Relaxed surfaces of SmCuSb2 (P4/nmm)

Miller indices refer to the conventional cell with roughly a = 4.3 Å, c = 9.9 Å. A slab's termination, or an adsorbate's site, needn't be the most stable one. Unless it was free, the lattice is the bulk crystal's, which may come from another functional.

A (101) slab (6 Cu, 12 Sb and 6 Sm atoms), relaxed in PBEsol:
24
Lattice="4.2715 0 0 0 10.7626 0 0 0 26.4888" pbc="T T F"
Sb 1.068 7.785 7.768
Sb 1.068 3.236 8.173
Cu 3.204 8.544 8.815
Sm 3.204 5.614 9.302
Sm 1.068 0.068 9.382
Sb 3.204 2.483 10.057
Cu 1.068 7.872 10.43
Sb 3.204 9.427 11.165
Sb 1.068 5.572 11.621
Sb 1.068 1.525 12.228
Cu 3.204 7.01 12.239
Sm 3.204 3.811 13.091
Sm 1.068 9.238 13.398
Cu 1.068 6.038 14.25
Sb 3.204 0.761 14.261
Sb 3.204 7.477 14.867
Sb 1.068 3.621 15.324
Cu 3.204 5.176 16.059
Sb 1.068 10.566 16.431
Sm 3.204 2.218 17.107
Sm 1.068 7.435 17.187
Cu 1.068 4.505 17.674
Sb 3.204 9.813 18.315
Sb 3.204 5.264 18.721

A (102) slab (8 Cu, 16 Sb and 8 Sm atoms), relaxed in PBEsol:
32
Lattice="4.2715 0 0 0 13.0602 0 0 0 26.7812" pbc="T T F"
Sb 1.068 4.38 7.668
Sm 1.068 1.169 8.072
Sb 1.068 8.325 8.138
Cu 1.068 10.82 8.153
Sb 3.204 12.113 8.522
Cu 3.204 9.512 9.227
Sb 3.204 3.187 9.34
Sm 3.204 6.341 9.398
Cu 1.068 8.213 10.778
Sm 1.068 11.446 10.985
Sb 1.068 1.7 11.079
Sb 1.068 5.625 11.572
Sb 3.204 9.31 11.881
Sb 3.204 0.27 12.593
Cu 3.204 6.764 12.587
Sm 3.204 3.55 12.665
Sm 1.068 8.6 14.116
Cu 1.068 5.386 14.194
Sb 1.068 11.88 14.188
Sb 1.068 2.84 14.9
Sb 3.204 6.525 15.209
Sb 3.204 10.451 15.702
Sm 3.204 0.705 15.796
Cu 3.204 3.937 16.003
Sm 1.068 5.809 17.383
Sb 1.068 8.963 17.441
Cu 1.068 2.639 17.554
Sb 1.068 0.038 18.259
Cu 3.204 1.331 18.629
Sb 3.204 3.825 18.643
Sm 3.204 10.981 18.709
Sb 3.204 7.77 19.113

A (112) slab (10 Cu, 20 Sb and 10 Sm atoms), relaxed in PBEsol:
40
Lattice="6.0408 0 0 0 11.5792 0 0 0 26.7309" pbc="T T F"
Sb 0 10.392 7.594
Sb 1.486 2.575 8.108
Sb 4.555 2.575 8.108
Sb 0 6.11 8.31
Sm 3.02 11.193 8.313
Sm 3.02 5.45 8.43
Cu 1.268 8.343 8.5
Cu 4.773 8.343 8.5
Sb 3.02 8.776 10.277
Sb 1.529 1.104 10.715
Sb 4.512 1.104 10.715
Cu 1.285 6.791 10.672
Cu 4.756 6.791 10.672
Sm 0 3.932 10.773
Sm 0 9.792 10.84
Sb 3.02 4.83 11.327
Sb 0 7.417 12.893
Sm 3.02 2.415 13.351
Cu 1.419 5.276 13.365
Cu 4.622 5.276 13.365
Sm 3.02 8.138 13.38
Sb 1.54 11.066 13.365
Sb 4.5 11.066 13.365
Sb 0 3.136 13.838
Sb 3.02 5.723 15.404
Sm 0 0.76 15.891
Sm 0 6.621 15.958
Sb 1.529 9.449 16.016
Sb 4.512 9.449 16.016
Cu 1.285 3.762 16.059
Cu 4.756 3.762 16.059
Sb 3.02 1.777 16.454
Cu 1.268 2.21 18.231
Cu 4.773 2.21 18.231
Sm 3.02 5.102 18.301
Sb 0 4.443 18.421
Sm 3.02 10.939 18.418
Sb 1.486 7.978 18.623
Sb 4.555 7.978 18.623
Sb 0 0.16 19.137

A (103) slab (8 Cu, 16 Sb and 8 Sm atoms), relaxed in PBEsol:
32
Lattice="4.2715 0 0 0 16.1801 0 0 0 24.5877" pbc="T T F"
Sb 1.068 10.889 7.646
Sb 3.204 5.725 7.819
Cu 1.068 13.376 8.037
Sm 1.068 0.626 8.634
Sm 3.204 8.821 8.617
Sb 3.204 14.61 8.647
Sb 1.068 3.969 8.705
Cu 3.204 11.926 8.861
Cu 1.068 10.306 10.251
Sb 3.204 2.257 10.358
Sb 1.068 7.601 10.44
Sm 1.068 13.481 10.94
Sm 3.204 5.351 11.031
Sb 3.204 11.227 11.482
Cu 3.204 8.586 11.633
Sb 1.068 0.53 11.679
Sb 3.204 14.916 12.908
Cu 1.068 6.859 12.955
Sb 1.068 4.219 13.106
Sm 3.204 1.965 13.648
Sm 1.068 10.094 13.557
Sb 3.204 7.845 14.147
Sb 1.068 13.189 14.229
Cu 3.204 5.139 14.336
Cu 1.068 3.519 15.727
Sb 1.068 0.836 15.94
Sb 3.204 11.476 15.882
Sm 1.068 6.624 15.971
Sm 3.204 14.82 15.954
Cu 3.204 2.07 16.551
Sb 1.068 9.721 16.768
Sb 3.204 4.556 16.942

A (111) slab (16 Cu, 32 Sb and 16 Sm atoms), relaxed in PBEsol:
64
Lattice="6.0408 0 0 0 20.6601 0 0 0 27.0136" pbc="T T F"
Sb 3.02 17.394 8.238
Cu 1.77 19.544 8.332
Cu 4.27 19.544 8.332
Sm 0 16.699 8.558
Sm 3.02 6.902 8.914
Sb 0 7.76 8.959
Sb 1.538 13.905 8.991
Sb 4.503 13.905 8.991
Sb 1.471 4.087 9.169
Sb 4.569 4.087 9.169
Sb 0 0.34 9.31
Sb 3.02 10.227 9.567
Sm 3.02 1.266 9.858
Sm 0 11.132 9.983
Cu 1.336 18.821 10.613
Cu 4.705 18.821 10.613
Cu 1.522 8.556 10.936
Cu 4.519 8.556 10.936
Sm 3.02 15.951 11.163
Sb 0 16.766 11.511
Sm 0 5.851 11.558
Sb 3.02 6.655 11.939
Sb 1.526 3.068 12.043
Sb 4.515 3.068 12.043
Sb 1.496 13.225 11.961
Sb 4.545 13.225 11.961
Sb 3.02 19.974 12.261
Sm 0 0.229 12.583
Sb 0 9.642 12.742
Sm 3.02 10.503 12.829
Cu 1.58 18.003 13.23
Cu 4.46 18.003 13.23
Cu 1.44 7.688 13.783
Cu 4.601 7.688 13.783
Sm 0 15.189 14.184
Sb 3.02 16.049 14.272
Sm 3.02 4.802 14.43
Sb 0 5.717 14.752
Sb 1.495 1.963 14.971
Sb 4.546 1.963 14.971
Sb 1.525 12.467 15.053
Sb 4.516 12.467 15.053
Sb 0 19.036 15.075
Sb 3.02 8.926 15.503
Sm 3.02 19.841 15.456
Sm 0 9.741 15.851
Cu 1.499 17.135 16.077
Cu 4.542 17.135 16.077
Cu 1.685 6.871 16.401
Cu 4.356 6.871 16.401
Sm 3.02 14.559 17.031
Sm 0 3.765 17.155
Sb 0 15.465 17.446
Sb 3.02 4.691 17.703
Sb 1.549 0.945 17.845
Sb 4.492 0.945 17.845
Sb 1.483 11.786 18.023
Sb 4.558 11.786 18.023
Sb 3.02 17.931 18.055
Sm 0 18.79 18.099
Sm 3.02 8.992 18.456
Cu 1.25 6.147 18.682
Cu 4.791 6.147 18.682
Sb 0 8.298 18.775

A (201) slab (10 Cu, 20 Sb and 10 Sm atoms), relaxed in PBEsol:
40
Lattice="4.2715 0 0 0 20.2137 0 0 0 25.8975" pbc="T T F"
Sb 1.068 4.217 7.518
Sm 3.204 6.594 8.407
Sb 1.068 18.09 8.405
Sb 3.204 10.083 8.775
Cu 1.068 8.849 9.14
Cu 3.204 19.093 9.191
Sm 1.068 1.201 9.351
Sb 3.204 3.673 9.552
Sb 1.068 13.793 9.835
Sm 3.204 16.361 10.406
Sb 1.068 6.8 10.586
Cu 3.204 8.462 10.885
Cu 1.068 18.708 11.006
Sm 1.068 10.921 11.262
Sb 3.204 0.14 11.357
Sb 1.068 3.192 11.827
Sb 3.204 13.445 11.782
Sm 3.204 5.522 12.352
Sb 1.068 16.682 12.672
Cu 1.068 8.026 12.924
Cu 3.204 18.233 12.973
Sb 3.204 9.576 13.225
Sm 1.068 0.524 13.545
Sb 3.204 2.853 14.07
Sb 1.068 12.813 14.116
Sb 1.068 5.905 14.541
Sm 3.204 15.338 14.635
Cu 3.204 7.551 14.891
Cu 1.068 17.797 15.013
Sb 3.204 19.459 15.311
Sm 1.068 9.898 15.491
Sb 3.204 12.466 16.063
Sb 1.068 2.372 16.345
Sm 3.204 4.844 16.547
Cu 1.068 7.166 16.706
Cu 3.204 17.41 16.757
Sb 1.068 16.176 17.122
Sb 3.204 8.168 17.493
Sm 1.068 19.665 17.49
Sb 3.204 1.828 18.379

A (113) slab (20 Cu, 40 Sb and 20 Sm atoms), relaxed in PBEsol:
80
Lattice="12.0815 0 0 3.0204 13.4049 0 0 0 26.5892" pbc="T T F"
Sb 7.609 1.633 7.711
Sb 10.414 1.613 7.712
Sb 12.07 4.949 8.515
Sb 6.048 4.959 8.506
Sm 9.057 4.406 8.593
Sm 3.019 4.867 8.577
Sb 6.058 9.324 8.629
Sb 12.053 9.304 8.625
Cu 7.339 7.137 9.103
Cu 10.774 7.122 9.107
Cu 13.298 7.147 9.166
Cu 4.817 7.16 9.165
Sm 3.009 9.97 9.463
Sm 9.063 9.979 9.454
Sb 4.527 12.926 9.822
Sb 7.523 12.939 9.825
Sb 10.566 12.923 9.795
Sb 13.564 12.921 9.774
Sm 6.103 2.344 10.542
Sm 12.006 2.329 10.515
Sb 3.014 2.988 10.87
Cu 7.304 5.212 10.949
Cu 1.316 5.116 11.007
Cu 4.721 5.124 10.998
Cu 10.814 5.204 10.962
Sb 3.018 7.2 10.97
Sb 9.057 7.223 10.974
Sb 9.06 3.18 11.322
Sm 6.052 8.108 11.714
Sm 12.067 8.07 11.72
Sb 10.557 10.902 12.147
Sb 13.57 10.906 12.141
Sb 4.518 10.986 12.088
Sb 7.563 10.984 12.099
Sm 9.053 0.333 12.636
Sm 3.019 0.395 12.692
Cu 1.564 3.22 13.086
Cu 4.468 3.223 13.085
Sb 6.034 5.331 13.24
Sb 6.048 1.062 13.349
Sb 12.07 1.06 13.333
Sb 12.093 5.334 13.256
Cu 7.614 3.17 13.504
Cu 10.518 3.173 13.503
Sm 9.062 5.998 13.898
Sm 3.028 6.06 13.954
Sb 4.545 8.897 14.443
Sb 13.613 8.892 14.448
Sb 7.539 8.814 14.49
Sb 10.584 8.812 14.502
Sm 3.035 11.728 14.869
Sm 9.049 11.69 14.875
Sb 3.021 3.213 15.268
Cu 1.267 1.19 15.628
Cu 4.778 1.181 15.64
Cu 7.36 1.269 15.591
Cu 10.766 1.278 15.582
Sb 6.045 12.575 15.615
Sb 12.083 12.598 15.619
Sb 9.067 3.405 15.719
Sm 5.979 4.049 16.047
Sm 12.157 4.065 16.075
Sb 4.536 6.876 16.795
Sb 7.579 6.859 16.765
Sb 10.575 6.872 16.767
Sb 13.62 6.877 16.815
Sm 6.039 9.82 17.135
Sm 12.092 9.829 17.127
Cu 10.285 12.638 17.424
Cu 13.886 12.651 17.424
Cu 4.328 12.677 17.483
Cu 7.762 12.662 17.487
Sm 9.063 1.526 18.012
Sm 3.025 1.987 17.996
Sb 3.049 10.495 17.965
Sb 9.044 10.475 17.96
Sb 6.034 1.434 18.083
Sb 12.093 1.445 18.074
Sb 1.668 4.78 18.878
Sb 4.473 4.76 18.878
